Relaxed surfaces of WPt3 (Pmmn)

Miller indices refer to the conventional cell with roughly a = 4.6 Å, b = 5.5 Å, c = 4.8 Å. A slab's termination, or an adsorbate's site, needn't be the most stable one. Unless it was free, the lattice is the bulk crystal's, which may come from another functional.

A (001) slab (18 Pt and 6 W atoms), relaxed in r2SCAN:
24
Lattice="4.5736 0 0 0 5.4876 0 0 0 27.7224" pbc="T T F"
Pt 1.143 0.008 7.539
Pt 1.143 2.736 7.539
Pt 3.43 4.116 8.124
W 3.43 1.372 8.263
W 1.143 4.116 9.786
Pt 1.143 1.372 9.861
Pt 3.43 2.761 10.606
Pt 3.43 5.471 10.606
Pt 1.143 0.002 12.25
Pt 1.143 2.742 12.25
W 3.43 1.372 13.079
Pt 3.43 4.116 13.139
Pt 1.143 1.372 14.583
W 1.143 4.116 14.644
Pt 3.43 2.746 15.473
Pt 3.43 5.486 15.473
Pt 1.143 0.017 17.116
Pt 1.143 2.727 17.116
W 3.43 1.372 17.937
Pt 3.43 4.116 17.862
W 1.143 4.116 19.459
Pt 1.143 1.372 19.599
Pt 3.43 2.752 20.183
Pt 3.43 5.48 20.183

A (100) slab (18 Pt and 6 W atoms), relaxed in r2SCAN:
24
Lattice="4.8503 0 0 0 5.4876 0 0 0 26.174" pbc="T T F"
Pt 4.073 1.372 7.382
Pt 1.577 2.746 7.356
Pt 1.577 5.486 7.356
W 4.073 4.116 7.546
W 0.779 1.372 9.561
Pt 3.199 0.003 9.671
Pt 3.199 2.74 9.671
Pt 0.697 4.116 9.708
Pt 1.648 0.007 11.943
Pt 4.16 1.372 11.945
Pt 1.648 2.737 11.943
W 4.064 4.116 11.948
W 0.786 1.372 14.226
Pt 3.203 2.751 14.231
Pt 0.69 4.116 14.229
Pt 3.203 5.481 14.231
Pt 4.153 1.372 16.466
Pt 1.651 2.747 16.503
Pt 1.651 5.484 16.503
W 4.072 4.116 16.613
W 0.777 1.372 18.628
Pt 3.273 0.002 18.818
Pt 3.273 2.742 18.818
Pt 0.777 4.116 18.792

A (021) slab (30 Pt and 10 W atoms), relaxed in r2SCAN:
40
Lattice="4.5736 0 0 0 11.1452 0 0 0 25.0714" pbc="T T F"
Pt 3.43 1.423 7.462
Pt 3.43 4.129 7.507
Pt 3.43 9.704 7.485
W 3.43 6.89 7.634
Pt 1.143 5.538 8.039
Pt 1.143 8.216 8.011
Pt 1.143 11.109 8.043
W 1.143 2.743 8.167
W 3.43 0.022 9.678
Pt 3.43 8.36 9.81
Pt 3.43 2.779 9.871
Pt 3.43 5.625 9.85
Pt 1.143 1.297 10.433
Pt 1.143 4.16 10.533
W 1.143 6.968 10.457
Pt 1.143 9.746 10.517
Pt 3.43 1.404 12.174
W 3.43 4.211 12.178
Pt 3.43 7.005 12.169
Pt 3.43 9.849 12.198
W 1.143 0.011 12.893
Pt 1.143 2.818 12.897
Pt 1.143 5.517 12.874
Pt 1.143 8.362 12.902
Pt 3.43 0.062 14.539
Pt 3.43 2.924 14.638
Pt 3.43 5.621 14.554
W 3.43 8.399 14.614
Pt 1.143 1.442 15.2
Pt 1.143 9.742 15.221
Pt 1.143 7.007 15.261
W 1.143 4.2 15.393
W 3.43 1.479 16.904
Pt 3.43 4.257 17.028
Pt 3.43 9.829 17.033
Pt 3.43 7.151 17.06
W 1.143 8.477 17.437
Pt 1.143 0.093 17.565
Pt 1.143 2.799 17.609
Pt 1.143 5.663 17.586

A (011) slab (18 Pt and 6 W atoms), relaxed in r2SCAN:
24
Lattice="4.5736 0 0 0 7.3238 0 0 0 24.88" pbc="T T F"
Pt 3.43 2.658 7.466
Pt 1.143 1.114 7.658
Pt 3.43 5.209 8.302
W 1.143 3.652 8.541
W 3.43 0.511 9.041
Pt 1.143 6.293 9.312
Pt 3.43 3.151 10.131
Pt 1.143 1.515 10.267
Pt 3.43 5.841 11.01
Pt 1.143 4.222 11.22
Pt 3.43 1.063 11.858
W 1.143 6.821 12.122
W 3.43 3.715 12.758
Pt 1.143 2.15 13.022
Pt 3.43 6.314 13.66
Pt 1.143 4.695 13.87
Pt 3.43 1.697 14.613
Pt 1.143 0.061 14.749
Pt 3.43 4.243 15.568
W 1.143 2.701 15.839
W 3.43 6.884 16.339
Pt 1.143 5.327 16.578
Pt 3.43 2.098 17.222
Pt 1.143 0.554 17.414
